Relaxed structures: Fd-3m Gd2Sn2O7(110) on Fddd Sc2S3(001)

1 cell of Gd2Sn2O7(110) on 2 of Sc2S3(001), with [1-10] along [100]; the film is strained by +0.1% and −0.5% in the plane and +0.2% along its normal. The learned potential PET-MAD placed the film on the substrate, for up to three pairs of terminations. DFT then relaxed up to 6 Å on each side of the interface, with the rest of the substrate held and the rest of the film rigid, and the same atoms of each slab alone.

The interface (20 Gd, 70 O, 48 S, 32 Sc and 20 Sn atoms), relaxed in r2SCAN+rVV10:
190
Lattice="-4.2809 6.0181 0 -8.4602 -6.0181 0 0 0 53.76" pbc="T T F"
S -8.631 -1.587 6.535
S -2.26 -1.587 6.535
S -10.482 1.589 6.539
S -4.112 1.589 6.539
Sc -10.602 -3.004 6.8
Sc -4.231 -3.004 6.8
Sc -7.418 -3.007 8.275
Sc -9.556 0.003 8.312
Sc -3.186 0.003 8.312
Sc -5.329 3.011 8.275
S -11.659 -1.502 8.405
S -5.288 -1.502 8.405
S -7.459 1.504 8.404
S -1.088 1.504 8.404
S -6.328 -4.445 10.139
S -8.501 -1.571 10.14
S -4.239 1.573 10.139
S -6.412 4.447 10.14
Sc -4.231 -3.009 10.255
Sc -2.141 3.01 10.255
Sc -7.415 -3.009 12.017
Sc -5.326 3.009 12.017
S -9.531 -4.447 12.076
S -5.3 -1.571 12.076
S -7.441 1.571 12.076
S -3.211 4.447 12.076
Sc -6.371 0 13.809
Sc 0 0 13.809
S -6.379 -4.466 13.862
Sc -4.23 -3.009 13.915
S -8.452 -1.552 13.862
S -4.289 1.552 13.862
Sc -2.14 3.009 13.915
S -6.362 4.467 13.862
S -9.468 -4.535 15.649
S -5.363 -1.483 15.649
S -7.378 1.483 15.649
S -3.273 4.535 15.649
Sc -7.415 -3.009 15.707
Sc -5.326 3.009 15.707
Sc -6.371 0 17.53
Sc 0 0 17.53
S -6.408 -4.492 17.589
S -8.423 -1.526 17.589
S -4.318 1.526 17.589
S -6.333 4.492 17.589
Sc -9.556 0 19.323
Sc -3.185 0 19.323
Sc -7.415 -3.009 19.428
S -5.334 -1.457 19.375
S -7.407 1.457 19.375
S -1.037 1.457 19.375
Sc -5.326 3.009 19.428
S -3.244 4.561 19.375
S -8.486 -1.438 21.162
S -2.115 -1.438 21.162
Sc -6.371 0 21.221
Sc 0 0 21.221
S -10.626 1.438 21.162
S -4.255 1.438 21.162
S -11.598 -1.422 23.006
Sc -3.243 -0.039 23.031
S -1.076 1.407 22.98
Sc -9.498 0.101 23.059
S -7.443 1.51 23.144
S -5.333 -1.413 23.172
Sc -10.467 -2.987 24.61
S -4.226 1.603 24.786
Sc -4.333 5.969 24.784
S -8.517 -1.375 24.955
S -2.21 -1.366 24.986
Sc -6.415 0.089 25.029
S -10.612 1.481 24.962
Sc -4.263 -2.91 25.061
S -9.498 -4.476 26.393
S -11.51 -1.59 26.4
Sc -3.331 0.357 26.696
S -5.195 -1.295 26.79
Sc -9.621 0.121 26.814
S -7.589 1.522 26.807
O -3.334 1.492 28.395
O -10.665 0.252 28.642
Sn -3.039 3.517 28.66
O -4.748 4.623 28.806
Gd -8.76 -5.171 28.857
O -9.475 -2.675 29.053
O -7.418 -3.931 30.253
O -3.908 -1.478 30.531
O -8.378 -0.146 30.482
Sn -10.116 0.839 30.497
Sn -8.22 -2.126 30.566
O -1.571 0.335 30.589
Gd -3.844 0.83 30.634
O -3.416 3.236 30.599
Gd -5.965 3.933 30.611
O -5.842 1.748 30.67
O -11.149 -0.111 31.942
O -6.822 -1.621 31.979
O -9.259 1.87 31.982
O -9.256 -2.724 32.171
Sn -4.831 -2.103 32.251
Gd -6.978 0.896 32.28
Sn -2.786 3.877 32.398
Gd -0.747 0.83 32.536
O -4.77 -0.116 32.724
O -7.223 3.331 32.749
O -4.748 4.419 32.685
O -2.934 1.86 32.752
O -5.596 -2.648 34.177
Gd -7.984 -2.119 34.222
O -10.531 -1.553 34.212
O -8.06 0.124 34.214
Sn -5.976 3.86 34.245
O -8.005 -4.385 34.263
O -2.036 -0.12 34.251
Gd -10.157 0.911 34.254
Sn -3.857 0.87 34.256
O -5.625 1.863 34.272
O -4.732 -0.099 35.794
O -2.92 1.853 35.795
O -7.183 3.36 35.794
O -4.749 4.41 35.794
Sn -4.871 -2.131 36.075
Gd -7.014 0.878 36.077
Gd -0.643 0.876 36.075
Sn -2.781 3.886 36.074
O -9.274 -2.657 36.356
O -6.838 -1.607 36.358
O -11.102 -0.1 36.355
O -9.292 1.855 36.358
O -7.72 -4.157 37.923
Sn -8.056 -2.133 37.922
O -4.128 -1.615 37.922
O -8.391 -0.107 37.922
O -1.699 0.125 37.924
Sn -10.198 0.877 37.923
Gd -3.827 0.876 37.923
O -5.953 1.628 37.923
O -3.522 3.369 37.923
Gd -5.966 3.885 37.923
O -9.273 -2.658 39.489
O -6.839 -1.608 39.489
O -11.103 -0.099 39.49
O -9.291 1.853 39.49
Sn -4.871 -2.133 39.77
Gd -7.014 0.876 39.77
Gd -0.643 0.878 39.772
Sn -2.781 3.887 39.771
O -4.731 -0.1 40.051
O -2.921 1.855 40.053
O -7.184 3.361 40.051
O -4.749 4.412 40.053
O -8.043 -4.39 41.618
O -5.611 -2.65 41.618
Gd -8.056 -2.134 41.618
O -10.499 -1.615 41.618
O -2.021 -0.107 41.617
O -8.069 0.125 41.619
Gd -10.198 0.876 41.619
Sn -3.827 0.877 41.618
O -5.63 1.861 41.619
Sn -5.966 3.885 41.618
O -4.752 -0.111 43.139
O -2.906 1.846 43.14
O -7.203 3.335 43.14
O -4.747 4.433 43.141
Gd -0.728 0.815 43.309
Sn -2.789 3.877 43.412
Sn -4.824 -2.099 43.598
Gd -6.97 0.907 43.556
O -9.263 -2.718 43.703
O -11.143 -0.074 43.699
O -6.81 -1.618 43.878
O -9.305 1.885 43.872
O -1.55 0.227 45.216
O -5.822 1.721 45.173
O -3.527 3.352 45.184
Sn -8.18 -2.118 45.296
O -3.895 -1.44 45.34
O -8.42 -0.125 45.318
Sn -10.223 0.752 45.293
Gd -3.814 0.875 45.263
Gd -5.965 3.896 45.261
O -7.496 -4.002 45.632
O -9.336 -2.618 46.874
O -11.073 -0.177 46.87
Gd -0.64 0.874 46.984
Sn -2.938 3.771 47.029
O -2.844 1.727 47.285
O -4.837 4.532 47.286

The strained slab of Fd-3m Gd2Sn2O7(110) alone (20 Gd, 70 O and 20 Sn atoms), relaxed in r2SCAN+rVV10:
110
Lattice="-4.2809 6.0181 0 -8.4602 -6.0181 0 0 0 32" pbc="T T F"
O -2.804 1.782 6.598
O -4.781 4.562 6.598
Gd -9.015 -5.074 6.866
Sn -2.889 3.815 6.866
O -9.3 -2.572 7.034
O -11.026 -0.146 7.034
O -7.406 -3.929 8.18
O -3.839 -1.392 8.549
Sn -8.146 -2.093 8.607
O -8.4 -0.105 8.59
Sn -10.195 0.787 8.607
Gd -3.747 0.931 8.615
Gd -5.895 3.951 8.614
O -1.468 0.295 8.662
O -5.779 1.759 8.663
O -3.446 3.418 8.723
O -6.759 -1.582 9.992
O -9.258 1.93 9.993
O -9.219 -2.696 10.196
O -11.117 -0.028 10.196
Sn -4.771 -2.055 10.269
Gd -6.945 0.929 10.295
Sn -11.206 -2.101 10.521
Gd -0.704 0.839 10.636
O -4.728 -0.075 10.759
O -2.89 1.886 10.791
O -7.167 3.353 10.757
O -4.713 4.449 10.789
O -5.548 -2.608 12.22
O -8.02 0.166 12.247
O -7.982 -4.338 12.338
Gd -7.956 -2.08 12.291
O -10.443 -1.557 12.303
O -2.017 -0.096 12.319
Sn -3.834 0.896 12.305
Gd -10.12 0.964 12.29
O -5.6 1.887 12.328
Sn -5.957 3.88 12.303
O -4.705 -0.074 13.854
O -2.893 1.879 13.854
O -7.156 3.385 13.854
O -4.722 4.436 13.854
Gd -9.076 -5.117 14.134
Sn -11.214 -2.107 14.134
Sn -4.844 -2.106 14.135
Gd -6.987 0.903 14.136
O -9.246 -2.632 14.415
O -6.811 -1.581 14.418
O -11.075 -0.074 14.415
O -9.265 1.881 14.417
O -7.693 -4.131 15.983
Sn -8.029 -2.107 15.982
O -4.101 -1.59 15.982
O -8.364 -0.081 15.982
O -1.672 0.15 15.983
Sn -10.171 0.902 15.983
Gd -3.8 0.901 15.983
O -5.926 1.654 15.982
O -3.495 3.394 15.983
Gd -5.939 3.91 15.982
O -9.246 -2.633 17.549
O -6.812 -1.582 17.549
O -11.076 -0.074 17.55
O -9.264 1.879 17.55
Gd -9.076 -5.115 17.832
Sn -11.214 -2.106 17.83
Sn -4.843 -2.107 17.829
Gd -6.986 0.901 17.83
O -4.704 -0.074 18.11
O -2.894 1.881 18.113
O -7.157 3.387 18.111
O -4.721 4.437 18.113
O -8.016 -4.364 19.678
O -5.584 -2.624 19.678
Gd -8.028 -2.108 19.678
O -10.472 -1.59 19.678
O -1.993 -0.081 19.677
O -8.042 0.15 19.679
Gd -10.171 0.901 19.678
Sn -3.8 0.902 19.678
O -5.603 1.887 19.678
Sn -5.939 3.911 19.677
O -4.725 -0.085 21.199
O -2.878 1.871 21.2
O -7.176 3.36 21.2
O -4.72 4.459 21.201
Gd -0.701 0.84 21.369
Sn -11.223 -2.115 21.472
Gd -6.943 0.933 21.615
Sn -4.797 -2.074 21.658
O -9.236 -2.692 21.763
O -11.116 -0.049 21.759
O -6.783 -1.592 21.938
O -9.278 1.91 21.932
O -5.795 1.746 23.233
O -3.5 3.378 23.244
O -1.523 0.253 23.276
Gd -3.787 0.9 23.322
Gd -5.937 3.921 23.321
Sn -8.153 -2.093 23.356
O -3.868 -1.415 23.4
O -8.393 -0.1 23.377
Sn -10.196 0.778 23.353
O -7.469 -3.977 23.691
O -9.309 -2.593 24.933
O -11.046 -0.151 24.93
Gd -9.073 -5.119 25.044
Sn -2.911 3.796 25.089
O -2.817 1.753 25.345
O -4.809 4.557 25.346
